Relaxed structures: I4/mmm RbAgO(100) on P63/mmc MoSe2(0001)

1 cell of RbAgO(100) on 6 of MoSe2(0001), with [001] along [1-100]; the film is strained by −0.2% and −0.4% in the plane and +0.3% along its normal. The learned potential PET-MAD placed the film on the substrate, for up to three pairs of terminations. DFT then relaxed up to 6 Å on each side of the interface, with the rest of the substrate held and the rest of the film rigid, and the same atoms of each slab alone.

The interface (16 Ag, 24 Mo, 16 O, 16 Rb and 48 Se atoms), relaxed in r2SCAN+rVV10:
120
Lattice="0 5.733 0 -9.9299 0 0 0 0 60.48" pbc="T T F"
Se -8.27 0.955 6.683
Se -4.96 0.955 6.683
Se -1.65 0.955 6.683
Se -9.925 3.822 6.683
Se -6.615 3.822 6.683
Se -3.305 3.822 6.683
Mo -9.927 1.91 8.337
Mo -6.617 1.91 8.337
Mo -3.307 1.91 8.337
Mo -8.272 4.777 8.337
Mo -4.962 4.777 8.337
Mo -1.652 4.777 8.337
Se -8.273 0.954 9.986
Se -4.963 0.954 9.986
Se -1.653 0.954 9.986
Se -9.928 3.821 9.986
Se -6.617 3.821 9.986
Se -3.308 3.821 9.986
Se -6.62 1.911 13.271
Se -3.31 1.911 13.271
Se 0 1.911 13.271
Se -8.275 4.777 13.271
Se -4.965 4.777 13.271
Se -1.655 4.777 13.271
Mo -8.275 0.956 14.93
Mo -4.965 0.956 14.93
Mo -1.655 0.956 14.93
Mo -6.62 3.822 14.93
Mo -3.31 3.822 14.93
Mo 0 3.822 14.93
Se -6.62 1.911 16.59
Se -3.31 1.911 16.59
Se 0 1.911 16.59
Se -8.275 4.777 16.59
Se -4.965 4.777 16.59
Se -1.655 4.777 16.59
Se -8.275 0.956 19.834
Se -4.965 0.956 19.834
Se -1.655 0.956 19.834
Se -6.62 3.822 19.834
Se -3.31 3.822 19.834
Se 0 3.822 19.834
Mo -6.62 1.911 21.493
Mo -3.31 1.911 21.493
Mo 0 1.911 21.493
Mo -8.275 4.777 21.493
Mo -4.965 4.777 21.493
Mo -1.655 4.777 21.493
Se -8.275 0.956 23.153
Se -4.965 0.956 23.153
Se -1.655 0.956 23.153
Se -6.62 3.822 23.153
Se -3.31 3.822 23.153
Se 0 3.822 23.153
Se -9.928 1.887 26.412
Se -6.625 1.887 26.412
Se -3.312 1.888 26.406
Se -8.277 4.756 26.413
Se -4.968 4.754 26.41
Se -1.655 4.754 26.41
Mo -8.277 0.932 28.075
Mo -4.967 0.934 28.067
Mo -1.656 0.934 28.067
Mo -6.623 3.797 28.068
Mo -3.312 3.797 28.065
Mo -0.001 3.797 28.069
Se -6.618 1.888 29.73
Se -3.312 1.874 29.716
Se -0.005 1.888 29.73
Se -8.277 4.751 29.728
Se -4.973 4.759 29.721
Se -1.652 4.758 29.722
Rb -3.335 3.611 32.637
O -3.344 0.724 32.801
Ag -4.8 0.721 34.218
Ag -1.896 0.711 34.226
O -6.22 0.713 35.676
O -0.484 0.694 35.691
Rb -6.494 3.578 35.651
Rb -0.249 3.563 35.684
Ag -4.8 0.709 37.135
Ag -1.911 0.697 37.143
Rb -8.313 0.699 37.435
O -8.322 3.564 37.72
O -3.359 0.701 38.585
Rb -3.36 3.568 38.769
Ag -6.866 3.543 39.172
Ag -9.776 3.586 39.174
Rb -5.201 0.672 40.626
Rb -1.517 0.725 40.624
O -5.423 3.525 40.624
O -1.29 3.608 40.625
Ag -6.869 3.543 42.075
Ag -9.781 3.594 42.079
Rb -3.36 3.563 42.499
O -3.356 0.695 42.731
O -8.324 3.568 43.513
Rb -8.323 0.699 43.748
Ag -4.811 0.719 44.17
Ag -1.901 0.676 44.169
O -6.255 0.741 45.622
O -0.459 0.658 45.62
Rb -0.236 3.539 45.622
Rb -6.482 3.592 45.62
Ag -4.816 0.728 47.076
Ag -1.903 0.676 47.071
Rb -8.325 0.697 47.495
O -8.321 3.565 47.657
O -3.359 0.7 48.527
Rb -3.352 3.564 48.816
Ag -6.869 3.549 49.095
Ag -9.769 3.583 49.101
Rb -5.208 0.675 50.577
Rb -1.517 0.72 50.586
O -5.445 3.536 50.55
O -1.26 3.588 50.558
Ag -9.781 3.589 52.028
Ag -6.852 3.561 52.024
O -8.316 3.586 53.44
Rb -8.325 0.712 53.796

The strained slab of I4/mmm RbAgO(100) alone (16 Ag, 16 O and 16 Rb atoms), relaxed in r2SCAN+rVV10:
48
Lattice="0 5.733 0 -9.9299 0 0 0 0 34.56" pbc="T T F"
Rb -3.349 3.573 6.559
O -3.35 0.708 6.93
Ag -4.793 0.705 8.369
Ag -1.911 0.697 8.373
O -6.214 0.7 9.827
O -0.495 0.687 9.836
Rb -6.459 3.567 9.852
Rb -0.273 3.556 9.868
Ag -4.796 0.7 11.29
Ag -1.917 0.69 11.295
Rb -8.317 0.693 11.576
O -8.322 3.558 11.884
O -3.359 0.696 12.745
Rb -3.359 3.562 12.936
Ag -6.867 3.538 13.336
Ag -9.777 3.581 13.338
Rb -5.201 0.667 14.79
Rb -1.518 0.72 14.788
O -5.424 3.52 14.787
O -1.291 3.603 14.789
Ag -6.869 3.538 16.239
Ag -9.782 3.59 16.243
Rb -3.36 3.559 16.663
O -3.357 0.691 16.895
O -8.324 3.563 17.677
Rb -8.323 0.694 17.912
Ag -4.812 0.714 18.334
Ag -1.902 0.672 18.333
O -6.256 0.736 19.785
O -0.459 0.653 19.784
Rb -0.236 3.534 19.786
Rb -6.482 3.587 19.784
Ag -4.817 0.723 21.24
Ag -1.904 0.671 21.235
Rb -8.325 0.692 21.659
O -8.321 3.56 21.82
O -3.36 0.695 22.691
Rb -3.352 3.559 22.98
Ag -6.869 3.544 23.259
Ag -9.769 3.578 23.265
Rb -5.208 0.671 24.741
Rb -1.518 0.715 24.75
O -5.445 3.531 24.714
O -1.261 3.583 24.722
Ag -9.782 3.584 26.192
Ag -6.853 3.557 26.188
O -8.316 3.581 27.604
Rb -8.326 0.707 27.96
